Relaxed surfaces of CeHfN2 (R-3m)

Miller indices refer to the conventional cell with roughly a = 3.3 Å, c = 17.4 Å. A slab's termination, or an adsorbate's site, needn't be the most stable one. Unless it was free, the lattice is the bulk crystal's, which may come from another functional.

A (10-14) slab (6 Ce, 6 Hf and 12 N atoms), relaxed in r2SCAN:
24
Lattice="3.29 0 0 0 6.8992 0 0 0 27.7386" pbc="T T F"
Ce 1.645 1.53 7.869
N 0 3.497 7.869
N 0 6.521 8.013
Hf 1.645 4.972 8.095
N 1.645 5.077 10.161
Hf 0 6.624 10.319
N 1.645 1.233 10.369
Ce 0 3.132 10.358
N 0 6.651 12.541
Hf 1.645 1.269 12.689
Ce 1.645 4.722 12.691
N 0 2.793 12.834
N 1.645 1.312 14.904
Hf 0 2.836 15.049
Ce 0 6.282 15.047
N 1.645 4.353 15.198
Ce 1.645 0.973 17.381
N 0 2.872 17.369
Hf 1.645 4.38 17.419
N 0 5.927 17.578
Hf 0 6.031 19.644
N 1.645 4.484 19.727
N 1.645 0.607 19.87
Ce 0 2.573 19.869

A (0001) slab (4 Ce, 4 Hf and 8 N atoms), relaxed in r2SCAN:
16
Lattice="3.29 0 0 0 5.7035 0 0 0 27.0927" pbc="T T F"
Ce 1.645 3.079 8.002
N 0 2.012 9.394
N 1.645 4.664 9.56
Hf 1.645 0.915 10.563
Hf 0 3.831 10.766
N 0 0.04 11.812
N 1.645 2.798 11.886
Ce 0 1.878 13.506
Ce 1.645 4.774 13.586
N 0 3.855 15.207
N 1.645 0.909 15.281
Hf 1.645 2.822 16.327
Hf 0 0.034 16.529
N 0 1.989 17.533
N 1.645 4.641 17.698
Ce 0 3.574 19.091

A (10-17) slab (12 Ce, 12 Hf and 24 N atoms), relaxed in r2SCAN:
48
Lattice="6.5844 0 0 -1.6416 8.7948 0 0 0 26.7717" pbc="T T F"
Ce 1.637 1.678 7.748
N 3.177 0.249 8.463
N 0.12 0.252 8.468
Hf 3.297 7.707 8.865
Hf 0.01 7.54 9.005
N 1.709 6.182 9.132
N 4.895 6.17 9.078
Ce -0.025 4.322 9.61
Ce 3.314 4.389 9.553
N 1.65 2.463 10.121
N 4.943 2.532 10.311
Hf -0.022 1.041 10.58
Hf 3.325 1.055 10.569
N 3.301 8.313 10.834
N 0.009 8.29 10.933
Ce 1.667 6.468 11.611
Ce 4.937 6.459 11.612
N 0.009 4.657 12.138
N 3.298 4.662 12.149
Hf 1.653 3.165 12.407
Hf 4.94 3.162 12.431
N 0.017 1.659 12.688
N 3.285 1.664 12.683
Ce 0.008 8.623 13.39
Ce 3.302 8.615 13.381
N 1.666 6.78 14.088
N 4.934 6.785 14.084
Hf 0.011 5.282 14.34
Hf 3.298 5.279 14.363
N 1.653 3.782 14.622
N 4.942 3.786 14.633
Ce 0.014 1.985 15.159
Ce 3.285 1.976 15.16
N 4.943 0.154 15.838
N 1.65 0.13 15.937
Hf 1.626 7.389 16.202
Hf 4.973 7.403 16.191
N 0.008 5.912 16.46
N 3.302 5.981 16.65
Ce 1.637 4.055 17.218
Ce 4.977 4.121 17.16
N 3.242 2.262 17.639
N 0.056 2.274 17.693
Hf 4.941 0.904 17.766
Hf 1.654 0.737 17.906
N 1.774 8.195 18.308
N 4.831 8.192 18.304
Ce 3.314 6.766 19.023

A (2 1 -3 10) slab (12 Ce, 12 Hf and 24 N atoms), relaxed in r2SCAN:
48
Lattice="6.8972 0 0 1.5671 8.5657 0 0 0 26.2988" pbc="T T F"
N 4.959 7.613 7.932
Ce 6.725 6.365 8.011
Hf 3.477 6.238 8.354
N 1.887 4.696 8.575
N 4.936 4.765 8.683
Ce 6.866 3.133 8.965
Hf 3.383 3.207 9.225
N 1.918 1.642 9.459
N 4.943 1.666 9.592
Hf 3.413 0.076 9.806
Ce 6.866 0.08 9.927
N 3.472 6.942 10.293
N 6.56 7.009 10.449
Ce 1.539 5.431 10.923
Hf 5.053 5.405 10.923
N 3.491 3.787 11.21
N 6.558 3.847 11.407
Ce 1.563 2.237 11.829
Hf 5.02 2.233 11.794
N 3.503 0.607 12.063
N 6.541 0.694 12.337
Ce 3.152 7.651 12.676
Hf 6.578 7.662 12.655
N 5.073 6.026 13.007
N 1.203 6.097 13.292
Ce 3.124 4.472 13.624
Hf 6.596 4.461 13.644
N 5.065 2.864 13.962
N 1.207 2.951 14.237
Ce 3.146 1.32 14.471
Hf 6.586 1.325 14.505
N 6.616 8.277 14.891
N 2.785 8.336 15.089
Ce 4.737 6.693 15.376
Hf 8.121 6.719 15.376
N 6.614 5.114 15.85
N 2.804 5.182 16.006
Ce 4.741 3.478 16.372
Hf 1.296 3.482 16.493
N 6.663 1.892 16.707
N 2.791 1.916 16.84
Hf 1.326 0.351 17.074
Ce 4.74 0.424 17.333
N 8.238 7.359 17.616
N 4.389 7.428 17.724
Hf 2.799 5.885 17.945
Ce 6.448 5.76 18.288
N 1.317 4.511 18.367

A (2 1 -3 10) slab (12 Ce, 12 Hf and 24 N atoms), relaxed in r2SCAN:
48
Lattice="6.8972 0 0 1.5671 8.5657 0 0 0 26.8011" pbc="T T F"
Ce 3.692 4.929 8.13
N 5.482 6.172 8.096
Hf 7.027 4.878 8.53
N 5.639 3.349 8.794
N 1.793 3.389 8.945
Ce 3.694 1.802 9.24
Hf 7.158 1.866 9.491
N 5.703 0.284 9.746
N 1.799 0.323 9.855
Ce 5.327 7.284 10.059
Hf 1.868 7.36 10.273
N 7.237 5.633 10.47
N 3.421 5.696 10.658
Hf 1.907 4.118 11.098
Ce 5.28 4.084 11.196
N 7.249 2.47 11.462
N 3.407 2.531 11.658
Hf 1.912 0.93 12.055
Ce 5.305 0.92 12.095
N 1.937 7.852 12.312
N 4.975 7.94 12.598
Hf 3.463 6.325 12.925
Ce 6.881 6.317 12.933
N 1.932 4.705 13.233
N 4.962 4.783 13.568
Hf 3.431 3.163 13.876
Ce 6.911 3.171 13.868
N 1.919 1.548 14.204
N 4.957 1.636 14.489
Ce 0.022 0.003 14.706
Hf 4.982 8.558 14.746
N 3.487 6.957 15.143
N 6.542 7.018 15.339
Ce 1.614 5.404 15.605
Hf 4.987 5.37 15.703
N 3.473 3.792 16.143
N 6.555 3.856 16.331
Hf 5.026 2.128 16.528
Ce 1.567 2.205 16.742
N 3.527 0.6 16.946
N 6.521 0.639 17.055
Hf 6.633 7.622 17.31
Ce 3.2 7.686 17.561
N 5.101 6.099 17.856
N 1.255 6.139 18.007
Hf 6.764 4.61 18.271
N 1.412 3.316 18.705
Ce 3.202 4.559 18.671
